Relaxed structures from a DFT study of an O vacancy near the interface of amorphous Al2O3 on amorphous InGa3Zn2O8

They can include metastable forms and reference structures, such as a clean host or a free molecule. Learned potentials proposed many of the starting structures, and made any amorphous part.

A reaction's end (Al52Ga30H2In10O157Zn20, charge +2), relaxed in r2SCAN:
271
Lattice="11 0 0 0 11 0 0 0 25.3497" pbc="T T T"
O 7.901 9.411 0.191
Ga 8.344 3.925 0.281
O 0.303 9.936 0.289
In 2.535 3.92 0.44
O 5.595 7.204 0.599
Zn 7.587 0.359 0.681
Zn 3.619 0.688 0.691
Ga 9.607 9.121 0.925
Ga 5.554 5.267 0.957
Ga 3.463 7.368 0.998
O 3.699 5.492 1.142
O 8.961 5.503 1.1
O 5.834 3.236 1.204
O 1.546 7.758 1.187
In 0.01 6.222 1.254
O 9.002 2.849 1.642
O 3.015 2.302 1.672
Zn 10.945 2.894 1.72
O 3.298 10.111 1.726
O 0.38 1.013 1.789
Zn 1.445 9.719 1.929
O 6.285 0.369 2.145
O 8.994 10.578 2.131
O 0.813 4.489 2.31
O 9.867 7.81 2.304
Ga 6.03 2.103 2.609
Zn 8.294 6.399 2.74
O 6.005 5.546 2.788
O 3.957 7.826 2.773
O 7.252 8.016 3.035
Ga 10.288 0.399 3.172
Zn 8.699 3.629 3.342
Ga 5.633 7.311 3.38
In 7.285 10.029 3.446
Ga 2.811 2.002 3.451
Ga 3.847 9.874 3.455
O 0.361 9.839 3.613
O 4.636 2.536 3.849
Zn 4.758 4.578 3.869
O 0.918 6.731 3.858
O 7.249 2.425 3.969
Ga 10.674 8.085 3.959
O 2.827 0.336 4.133
Ga 1.263 4.823 4.072
O 9.972 1.87 4.301
O 8.691 5.244 4.292
Zn 2.767 7.152 4.282
O 5.422 9.778 4.389
O 1.748 2.958 4.561
O 3.101 5.238 4.653
O 2.957 8.91 5.025
O 8.625 10.672 4.952
Ga 8.276 1.503 5.25
O 5.203 7.235 5.192
Zn 1.587 10.317 5.158
Ga 5.469 2.44 5.554
O 5.859 4.26 5.596
O 9.962 7.981 5.618
O 0.491 4.693 5.806
Zn 10.64 2.931 5.891
Ga 4.624 8.861 5.977
O 6.632 1.163 6.192
In 7.749 5.013 6.182
Zn 4.738 5.847 6.38
O 8.711 2.871 6.524
In 2.4 3.82 6.51
Zn 10.698 6.32 6.548
O 4.011 2.409 6.71
In 9.059 9.536 6.709
O 0.494 10.249 6.705
O 4.505 10.448 7.003
O 7.02 9.135 7.207
O 1.28 7.029 7.442
Ga 6.28 10.797 7.448
O 0.888 2.452 7.462
O 9.137 5.75 7.473
O 6.255 5.974 7.648
Zn 1.415 0.571 7.748
O 3.584 5.061 7.714
O 4.159 8.035 7.769
Ga 0.781 8.702 7.805
O 8.74 0.208 8.132
Ga 4.365 1.872 8.423
In 7.945 2.198 8.484
O 10.031 8.771 8.5
Zn 2.819 6.674 8.668
Ga 3.793 9.765 8.661
O 6.049 1.151 8.759
In 6.101 7.801 8.76
O 3.049 0.711 8.872
Ga 5.349 4.791 8.902
O 1.967 9.476 8.924
O 7.036 3.973 9.135
Ga 0.283 2.692 9.235
Zn 8.703 5.05 9.171
O 9.561 3.187 9.552
O 4.392 3.26 9.624
O 5.414 9.703 9.633
O 0.16 0.832 9.72
Ga 9.492 10.918 9.836
O 1.52 3.893 9.907
O 4.717 6.268 9.905
Ga 9.342 7.882 9.947
O 7.612 7.369 10.083
Zn 1.827 10.994 10.345
O 9.786 6.16 10.512
O 1.902 6.891 10.527
Zn 6.205 0.225 10.629
O 8.128 0.971 10.645
Ga 3.025 3.269 10.841
O 9.691 9.443 11.024
In 0.592 5.375 11.155
O 2.94 9.777 11.309
O 2.382 1.673 11.524
In 9.006 2.559 11.739
Zn 7.916 6.025 11.686
Ga 4.453 6.219 11.707
Ga 2.151 8.23 11.78
O 10.733 3.642 12.073
O 3.657 4.52 12.067
O 5.308 1.066 12.175
O 7.804 4.19 12.386
O 6.118 6.541 12.396
Zn 3.65 0.137 12.479
O 3.473 7.36 12.822
O 10.272 1.083 12.861
Ga 1.081 1.415 12.866
O 0.607 8.305 12.938
Ga 9.824 9.052 12.858
O 8.569 7.661 13.012
O 0.737 5.604 13.275
Ga 6.766 8.005 13.279
O 6.351 9.764 13.463
O 2.011 10.992 13.573
Ga 6.206 1.427 13.711
Al 0.078 4.062 13.794
Zn 4.185 4.094 13.797
O 7.974 1.943 13.889
O 1.316 2.802 13.993
Al 7.716 3.933 14.136
Al 0.731 7.05 14.202
O 9.717 10.023 14.459
Ga 9.528 0.935 14.629
O 5.801 3.169 14.565
O 9.485 4.043 14.639
Al 3.743 7.464 14.621
O 3.616 9.276 14.841
O 5.684 7.738 14.913
Al 5.367 9.671 14.921
O 5.236 0.508 15.017
O 7.368 5.544 15.023
O 4.247 5.724 15.03
O 2.127 6.882 15.225
Al 2.267 10.432 15.223
O 10.399 7.233 15.3
O 3.229 3.537 15.535
Al 8.795 6.508 15.714
Al 1.532 2.562 15.772
O 0.78 4.335 15.847
Al 2.475 5.204 15.828
H 5.161 0.839 15.935
O 10.604 1.941 15.923
Al 5.779 6.129 15.923
Al 10.151 8.97 15.902
H 8.375 0.418 16.039
O 2.371 1.016 15.993
O 0.849 9.603 15.991
O 8.471 8.301 16.073
Al 4.838 3.214 16.225
Al 9.956 3.654 16.387
O 5.797 9.622 16.669
O 8.086 2.907 16.908
O 5.739 4.537 16.918
O 9.085 5.24 16.975
Al 7.075 8.501 17.029
O 4.185 7.527 17.176
O 6.869 6.732 17.279
O 4.622 1.95 17.411
Al 7.438 4.491 17.406
O 3.042 10.181 17.393
Al 8.112 1.243 17.492
O 2.654 5.264 17.58
O 1.703 2.614 17.735
Al 4.405 9.179 17.675
Al 1.282 9.628 17.735
Al 2.853 1.058 17.779
O 10.376 9.151 18.107
O 10.454 3.5 18.195
Al 2.939 6.873 18.203
O 1.59 7.996 18.287
O 6.738 0.58 18.361
O 9.547 0.839 18.44
Al 1.313 4.336 18.38
O 1.119 0.239 18.511
Al 0.102 1.816 18.461
O 0.291 5.779 18.566
O 7.318 8.732 18.72
Al 9.644 5.117 18.968
Al 10.938 7.483 18.997
Al 5.367 1.589 19.098
O 7.675 4.877 19.114
Al 7.469 6.897 19.064
O 9.204 6.914 19.168
O 4.823 9.351 19.428
Al 9.603 10.291 19.358
O 3.633 0.976 19.452
Al 6.614 10.094 19.681
O 3.594 6.79 19.827
O 6.176 2.886 20.11
O 1.998 4.288 20.101
O 6.126 6.502 20.148
O 0.639 1.919 20.185
Al 1.147 0.178 20.431
O 8.209 10.457 20.41
Al 6.288 4.694 20.531
O 5.742 0.466 20.6
Al 5.022 7.834 20.643
O 2.33 9.836 20.55
Al 3.98 10.612 20.645
O 9.984 4.74 20.676
O 0.394 7.502 20.712
O 10.671 10.26 20.728
Al 3.085 5.496 20.889
Al 1.416 3.037 21.25
O 6.41 8.902 21.28
O 4.526 4.573 21.35
Al 6.746 1.758 21.543
Al 0.231 5.844 21.595
Al 1.898 8.22 21.55
O 8.417 2.417 21.946
O 3.765 8.312 21.861
O 7.342 4.918 22.017
O 1.986 6.284 22.011
Al 7.779 9.746 21.983
Al 9.019 4.26 22.105
O 1.127 0.477 22.229
O 2.819 2.466 22.219
O 0.551 3.992 22.421
O 4.03 0.003 22.47
Al 10.775 10.247 22.582
Al 4.263 3.396 22.653
O 9.246 9.113 22.74
O 7.131 0.215 22.818
O 5.76 2.496 22.841
O 9.91 6.014 22.806
Al 2.588 0.86 23.045
O 0.978 8.908 23.034
O 5.153 6.476 23.208
Al 6.693 5.801 23.419
Al 9.375 7.5 23.549
Al 4.32 7.949 23.484
Al 5.476 10.881 23.533
Al 8.788 1.761 23.567
O 10.106 0.589 23.889
O 9.366 3.636 23.935
O 7.683 7.173 23.977
O 5.538 9.178 24.044
Al 0.136 3.993 24.098
O 4.129 3.53 24.41
O 2.998 8.051 24.626
O 2.182 0.574 24.694
Al 5.782 2.64 24.768
O 6.714 4.634 24.806
Al 1.168 8.44 24.788
O 5.189 0.913 24.919
O 7.612 1.995 24.891
O 0.991 5.213 25.001
O 10.39 7.74 24.975
Al 6.692 8.241 25.039
O 0.618 2.636 25.119
Al 0.491 0.786 25.268

A reaction's end (Al52Ga30H2In10O157Zn20, charge +2), relaxed in r2SCAN:
271
Lattice="11 0 0 0 11 0 0 0 25.3497" pbc="T T T"
O 7.867 9.38 0.196
Ga 8.311 3.939 0.274
O 0.278 9.913 0.284
In 2.498 3.908 0.451
O 5.554 7.178 0.574
Zn 7.543 0.324 0.665
Zn 3.591 0.687 0.71
Ga 9.581 9.101 0.928
Ga 5.523 5.244 0.954
Ga 3.45 7.354 0.981
O 3.67 5.477 1.148
O 8.942 5.512 1.087
O 5.824 3.224 1.198
O 1.53 7.741 1.173
In 10.995 6.21 1.257
O 8.976 2.862 1.623
O 3.001 2.302 1.687
Zn 10.918 2.878 1.728
O 3.29 10.091 1.719
O 0.351 1.001 1.784
Zn 1.437 9.7 1.911
O 8.986 10.565 2.117
O 6.281 0.369 2.164
O 0.798 4.476 2.309
O 9.871 7.804 2.324
Ga 6.048 2.109 2.612
Zn 8.291 6.412 2.734
O 6.014 5.549 2.771
O 3.959 7.819 2.758
O 7.248 8.026 3.006
Ga 10.277 0.375 3.18
Zn 8.703 3.673 3.317
Ga 5.637 7.315 3.367
Ga 3.862 9.867 3.441
Ga 2.836 2.017 3.471
In 7.3 10.032 3.451
O 0.379 9.834 3.608
O 0.952 6.731 3.838
O 7.279 2.456 3.949
O 4.66 2.558 3.854
Zn 4.796 4.596 3.893
Ga 10.706 8.075 3.97
O 2.871 0.341 4.129
Ga 1.281 4.827 4.064
O 10.009 1.89 4.272
O 8.723 5.275 4.284
Zn 2.8 7.145 4.281
O 5.437 9.751 4.374
O 1.759 2.963 4.575
O 3.121 5.232 4.649
O 8.696 10.691 4.907
O 2.975 8.905 5.028
Zn 1.617 10.325 5.133
Ga 8.325 1.533 5.219
O 5.214 7.225 5.182
Ga 5.519 2.464 5.548
O 5.923 4.281 5.604
O 10.077 8.02 5.668
O 0.538 4.73 5.811
Zn 10.716 2.942 5.856
Ga 4.644 8.857 5.969
O 6.675 1.15 6.111
In 7.826 5.026 6.199
Zn 4.822 5.858 6.419
O 8.766 2.899 6.492
In 2.465 3.883 6.508
Zn 10.781 6.337 6.62
O 4.065 2.445 6.709
In 9.15 9.595 6.702
O 0.586 10.295 6.715
O 4.574 10.454 6.981
O 7.126 9.167 7.225
O 0.978 2.494 7.43
Ga 6.351 10.822 7.398
O 9.197 5.779 7.484
O 1.321 7.052 7.582
Zn 1.533 0.631 7.715
O 3.644 5.099 7.735
O 6.336 6.003 7.663
O 4.249 8.053 7.772
Ga 0.857 8.759 7.823
O 8.846 0.286 8.064
Ga 4.449 1.929 8.422
In 8.054 2.257 8.472
O 10.119 8.939 8.562
O 6.139 1.194 8.693
Zn 2.943 6.72 8.706
Ga 3.891 9.79 8.651
In 6.204 7.826 8.779
O 3.151 0.738 8.859
O 2.077 9.488 8.935
Ga 5.487 4.84 8.97
Ga 0.406 2.762 9.2
O 7.169 4.023 9.157
Zn 8.81 5.184 9.251
O 9.69 3.265 9.511
O 4.524 3.302 9.642
O 5.513 9.721 9.623
O 0.266 0.887 9.682
Ga 9.609 10.93 9.764
O 1.637 3.975 9.855
O 4.851 6.312 9.951
O 7.793 7.275 10.015
Ga 9.503 7.932 9.987
Zn 1.901 0.015 10.31
O 10.135 6.272 10.384
Zn 6.319 0.284 10.543
O 8.242 1.038 10.551
Ga 3.127 3.367 10.817
O 2.291 6.92 10.789
O 9.742 9.504 11.056
In 0.801 5.434 11.216
O 2.986 9.834 11.335
O 2.511 1.752 11.482
In 9.163 2.656 11.592
Zn 7.721 6.254 11.743
Ga 4.256 6.431 11.73
Ga 2.199 8.371 12.017
O 5.393 1.039 12.075
O 10.954 3.624 12.06
O 3.557 4.658 12.076
O 8.111 4.403 12.189
Zn 3.711 0.22 12.44
O 5.971 6.846 12.423
O 10.386 1.044 12.662
Ga 1.161 1.534 12.742
Ga 9.781 9.14 12.908
O 8.413 7.883 13.02
O 3.469 7.534 13.107
O 0.58 8.392 13.059
O 0.739 5.676 13.349
O 2.025 0.078 13.526
Ga 6.623 8.211 13.493
Ga 6.263 1.61 13.567
O 8.097 1.947 13.759
Al 0.139 4.096 13.814
Zn 4.242 4.144 13.76
O 6.228 9.971 13.788
O 6.036 3.454 13.867
Al 7.798 4.025 13.882
O 1.305 2.778 14.03
Al 0.748 7.107 14.319
Ga 9.677 1.034 14.384
O 9.589 10.131 14.546
O 9.524 4.001 14.585
O 7.466 5.574 14.814
O 4.196 5.726 15.049
Al 3.783 7.594 14.966
O 3.607 9.487 14.99
O 5.258 1.182 15.132
Al 5.168 10.373 15.103
O 5.776 7.627 15.157
Al 2.119 10.49 15.173
O 10.339 7.279 15.334
O 2.111 6.9 15.379
O 3.287 3.441 15.504
Al 5.861 5.787 15.668
Al 8.773 6.483 15.714
Al 1.551 2.548 15.79
Al 2.547 5.153 15.832
O 10.525 1.866 15.861
O 0.818 4.292 15.879
Al 10.004 8.981 15.986
O 0.759 9.617 15.986
O 2.328 0.986 16.058
O 8.317 8.217 16.124
H 8.136 0.166 16.196
Al 4.766 2.662 16.172
Al 9.87 3.556 16.353
O 5.803 4.106 16.523
H 7.47 10.954 16.493
Al 6.667 8.241 16.736
O 5.682 9.77 16.672
O 8.086 2.798 16.931
O 9.012 5.144 16.912
O 4.031 7.663 17.097
O 6.729 6.369 17.198
Al 7.345 4.405 17.348
O 2.638 5.25 17.593
O 2.923 10.205 17.575
O 4.371 1.931 17.707
Al 4.327 9.266 17.71
Al 1.202 9.615 17.736
O 1.607 2.576 17.768
Al 2.734 1.031 17.911
Al 7.947 1.373 17.87
Al 2.844 6.899 18.15
O 10.25 9.135 18.054
O 10.361 3.448 18.174
Al 1.258 4.325 18.331
O 1.449 7.964 18.269
O 6.566 0.563 18.454
O 9.452 0.833 18.504
Al 0.025 1.811 18.526
O 0.19 5.727 18.54
O 6.9 8.52 18.506
O 0.957 0.208 18.551
Al 9.539 5.046 18.93
Al 7.313 6.802 18.94
Al 10.812 7.419 18.962
O 7.591 4.717 19.077
O 9.06 6.853 19.067
Al 5.15 1.509 19.285
Al 9.586 10.254 19.353
O 4.683 9.309 19.468
Al 6.479 9.935 19.626
O 3.396 0.896 19.694
O 3.524 6.765 19.771
O 1.927 4.256 20.072
O 6.036 6.376 20.098
O 0.552 1.902 20.235
O 6.097 2.787 20.184
O 8.115 10.215 20.27
Al 1.108 0.162 20.461
Al 6.228 4.608 20.531
Al 4.956 7.735 20.61
O 2.176 9.724 20.57
O 5.644 0.342 20.66
O 9.888 4.713 20.653
O 0.247 7.465 20.686
Al 3.021 5.46 20.832
O 10.579 10.297 20.764
Al 3.848 10.442 20.757
O 6.356 8.763 21.232
Al 1.376 3.025 21.252
O 4.446 4.525 21.34
Al 1.784 8.166 21.528
Al 6.678 1.66 21.596
Al 0.142 5.809 21.56
O 3.716 8.31 21.824
O 1.912 6.275 21.937
Al 7.708 9.646 21.924
O 8.36 2.357 21.956
O 7.276 4.865 22.014
Al 8.954 4.223 22.096
O 1.093 0.433 22.259
O 2.75 2.464 22.267
O 0.493 3.995 22.399
O 3.942 10.939 22.544
Al 10.714 10.223 22.6
Al 4.21 3.375 22.673
O 9.18 9.083 22.73
O 7.068 0.126 22.769
O 9.85 5.981 22.803
O 5.691 2.437 22.866
O 0.896 8.852 23.028
Al 2.533 0.856 23.081
O 5.099 6.45 23.157
Al 6.641 5.782 23.4
Al 4.277 7.931 23.448
Al 9.334 7.475 23.547
Al 5.426 10.842 23.546
Al 8.787 1.766 23.587
O 10.072 0.566 23.906
O 9.329 3.614 23.925
O 7.635 7.148 23.961
O 5.506 9.137 24.026
Al 0.102 3.994 24.087
O 4.102 3.513 24.431
O 2.962 8.026 24.601
O 2.145 0.576 24.731
Al 5.751 2.603 24.776
O 6.684 4.624 24.795
Al 1.13 8.411 24.78
O 5.175 0.87 24.945
O 7.577 1.957 24.877
O 0.965 5.207 24.99
O 10.344 7.719 24.98
Al 6.66 8.216 25.031
O 0.577 2.633 25.11
Al 0.453 0.773 25.282

A reaction's end (Al52Ga30H2In10O157Zn20, charge +2), relaxed in HSE06:
271
Lattice="11 0 0 0 11 0 0 0 25.3497" pbc="T T T"
Ga 8.285 3.967 0.243
O 7.866 9.383 0.194
O 5.485 7.136 0.34
O 0.274 9.908 0.276
In 2.513 3.874 0.372
Zn 7.529 0.327 0.656
Zn 3.591 0.683 0.696
Ga 5.511 5.248 0.909
Ga 9.574 9.101 0.934
O 8.888 5.546 1.048
Ga 3.41 7.312 0.958
O 3.656 5.447 1.086
O 5.865 3.249 1.162
O 1.508 7.722 1.158
In 10.955 6.201 1.252
O 8.976 2.907 1.587
O 0.341 1.014 1.744
O 2.999 2.321 1.667
Zn 10.921 2.893 1.676
O 3.272 10.12 1.746
Zn 1.43 9.686 1.899
O 8.985 10.567 2.116
O 6.289 0.396 2.166
O 0.697 4.506 2.349
O 9.862 7.807 2.328
Ga 6.065 2.139 2.595
O 5.978 5.602 2.713
Zn 8.253 6.423 2.721
O 3.959 7.804 2.695
O 7.205 8.056 2.919
Ga 10.282 0.398 3.147
Zn 8.715 3.674 3.308
Ga 5.616 7.357 3.374
In 7.295 10.042 3.437
Ga 2.845 2.05 3.458
Ga 3.855 9.917 3.455
O 0.37 9.854 3.596
O 4.671 2.586 3.828
O 7.289 2.466 3.93
Zn 4.798 4.63 3.878
O 0.941 6.76 3.866
Ga 10.693 8.095 3.972
O 2.88 0.386 4.143
Ga 1.267 4.849 4.071
Zn 2.798 7.161 4.234
O 10 1.875 4.273
O 8.667 5.285 4.268
O 5.437 9.716 4.347
O 1.773 2.992 4.564
O 3.113 5.254 4.619
O 8.641 10.688 4.92
O 2.982 8.924 4.983
Zn 1.613 10.338 5.12
Ga 8.303 1.532 5.212
O 5.192 7.226 5.174
Ga 5.491 2.484 5.542
O 5.914 4.293 5.582
O 10.043 8.047 5.659
O 0.527 4.733 5.81
Zn 10.685 2.953 5.885
Ga 4.623 8.851 5.968
O 6.638 1.162 6.089
In 7.808 5.018 6.19
Zn 4.81 5.855 6.427
O 8.739 2.889 6.487
In 2.439 3.881 6.507
Zn 10.768 6.356 6.617
O 4.06 2.468 6.719
In 9.117 9.599 6.706
O 0.615 10.307 6.721
O 4.556 10.447 6.971
O 7.108 9.185 7.243
Ga 6.324 10.835 7.379
O 0.96 2.515 7.451
O 9.183 5.755 7.458
O 1.285 7.088 7.595
O 3.598 5.108 7.714
O 6.316 5.999 7.668
Zn 1.508 0.652 7.755
O 4.24 8.057 7.766
Ga 0.847 8.795 7.848
O 8.851 0.296 8.058
Ga 4.446 1.942 8.43
In 8.054 2.246 8.485
O 10.098 8.961 8.559
O 6.132 1.191 8.688
Zn 2.921 6.723 8.69
Ga 3.883 9.797 8.65
In 6.188 7.823 8.789
O 3.155 0.749 8.871
Ga 5.495 4.84 8.993
O 2.078 9.502 8.961
O 7.161 4.01 9.135
Ga 0.391 2.768 9.236
Zn 8.821 5.162 9.234
O 9.668 3.241 9.52
O 4.5 3.312 9.646
O 5.494 9.714 9.624
O 0.268 0.884 9.68
Ga 9.614 10.92 9.753
O 1.644 3.965 9.872
O 4.865 6.309 9.963
O 7.786 7.261 10.007
Ga 9.485 7.933 9.977
Zn 1.921 0.048 10.348
O 10.147 6.28 10.346
Zn 6.31 0.276 10.559
O 8.252 1.013 10.558
O 2.31 6.912 10.79
Ga 3.116 3.351 10.852
O 9.747 9.491 11.05
In 0.805 5.458 11.182
O 2.963 9.845 11.385
O 2.475 1.757 11.556
In 9.148 2.607 11.644
Ga 4.275 6.405 11.746
Zn 7.726 6.238 11.765
O 10.94 3.628 11.969
Ga 2.224 8.351 12.03
O 5.401 1.028 12.11
O 3.586 4.641 12.092
O 8.127 4.383 12.218
O 5.976 6.827 12.444
Zn 3.709 0.216 12.491
O 10.375 1.127 12.819
Ga 1.166 1.524 12.885
Ga 9.806 9.084 12.89
O 8.412 7.855 13.002
O 0.604 8.342 13.037
O 3.485 7.511 13.122
O 0.74 5.656 13.322
Ga 6.634 8.187 13.51
O 2.059 0.088 13.623
Ga 6.25 1.655 13.592
Al 0.088 4.082 13.669
O 8.084 1.998 13.755
Zn 4.22 4.154 13.81
O 6.223 9.936 13.795
O 6.026 3.482 13.896
Al 7.82 4.007 13.92
O 1.304 2.882 14.081
Al 0.766 7.071 14.311
Ga 9.571 0.987 14.546
O 9.66 10.06 14.481
O 9.587 4.062 14.588
O 7.486 5.556 14.854
Al 3.792 7.576 14.986
O 3.632 9.466 15.029
O 5.262 1.172 15.149
O 4.221 5.729 15.102
Al 5.19 10.358 15.111
O 5.795 7.631 15.193
O 10.346 7.281 15.301
Al 2.149 10.481 15.275
O 2.122 6.867 15.38
O 3.298 3.451 15.554
Al 5.882 5.762 15.705
Al 8.795 6.487 15.73
O 10.6 1.92 15.901
Al 1.518 2.554 15.854
Al 2.589 5.159 15.926
Al 10.016 8.98 15.939
H 8.377 0.369 15.988
O 0.757 9.609 16.038
O 2.332 1.007 16.1
Al 4.766 2.652 16.214
O 0.878 4.302 16.151
O 8.339 8.217 16.152
Al 9.955 3.632 16.365
O 5.83 4.075 16.564
O 5.69 9.811 16.726
O 8.223 2.901 16.784
Al 6.679 8.23 16.753
O 9.076 5.204 16.943
O 6.755 6.348 17.205
O 4.058 7.648 17.15
Al 8.226 1.277 17.348
Al 7.411 4.39 17.324
H 6.266 0.144 17.439
O 2.907 10.185 17.556
O 4.354 1.889 17.731
O 2.711 5.27 17.682
Al 4.314 9.251 17.748
Al 1.189 9.582 17.795
O 1.625 2.544 17.851
Al 2.719 1.009 17.958
O 6.678 0.778 18.071
O 10.293 9.108 18.125
O 10.379 3.466 18.219
Al 1.239 4.336 18.255
Al 2.916 6.9 18.27
O 1.498 7.941 18.343
O 9.47 0.842 18.491
O 6.863 8.462 18.517
O 0.967 0.197 18.589
Al 0.028 1.823 18.558
O 0.205 5.742 18.587
Al 9.562 5.047 18.948
Al 7.324 6.751 18.934
Al 10.813 7.421 18.998
O 7.617 4.686 19.062
O 9.058 6.843 19.107
Al 5.169 1.496 19.276
Al 9.576 10.271 19.341
O 4.675 9.336 19.479
O 3.451 0.814 19.731
Al 6.439 9.692 19.771
O 3.585 6.744 19.906
O 1.907 4.248 20.076
O 6.093 6.319 20.125
O 6.075 2.787 20.176
O 8.111 10.061 20.225
O 0.528 1.882 20.278
Al 1.059 0.15 20.475
O 5.888 0.342 20.48
Al 6.272 4.564 20.498
O 2.065 9.666 20.535
O 9.882 4.713 20.678
O 0.213 7.449 20.732
Al 3.741 10.269 20.75
O 10.509 10.349 20.8
Al 2.997 5.404 20.858
Al 5.024 7.47 20.994
Al 1.363 3.026 21.241
O 6.365 8.712 21.326
O 4.449 4.505 21.374
Al 6.745 1.642 21.515
Al 1.741 8.136 21.54
Al 0.137 5.788 21.566
O 3.675 8.454 21.85
O 8.382 2.366 21.943
Al 7.763 9.633 21.927
O 7.269 4.84 22.016
O 1.913 6.272 21.957
Al 8.951 4.219 22.105
O 1.118 0.371 22.268
O 2.732 2.441 22.252
O 0.507 3.999 22.405
O 4.001 10.979 22.46
Al 4.231 3.281 22.616
Al 10.716 10.213 22.612
O 7.128 0.123 22.734
O 5.697 2.322 22.822
O 9.854 5.956 22.835
O 5.171 6.689 22.776
O 9.2 9.071 22.759
Al 2.559 0.831 23.047
O 0.877 8.829 23.043
Al 6.61 5.833 23.327
Al 9.338 7.46 23.55
Al 4.267 8.064 23.475
Al 5.468 10.933 23.489
Al 8.786 1.759 23.568
O 10.08 0.572 23.899
O 9.326 3.605 23.926
O 7.615 7.175 23.911
O 5.508 9.227 24.035
Al 0.092 4.001 24.078
O 4.132 3.502 24.368
O 2.946 8.017 24.598
O 2.166 0.564 24.701
Al 5.765 2.602 24.745
O 6.635 4.661 24.718
Al 1.103 8.4 24.783
O 5.178 0.885 24.936
O 7.574 1.959 24.851
O 0.953 5.187 25.014
O 10.325 7.713 24.993
Al 6.661 8.251 24.991
O 0.609 2.632 25.076
Al 0.468 0.77 25.25
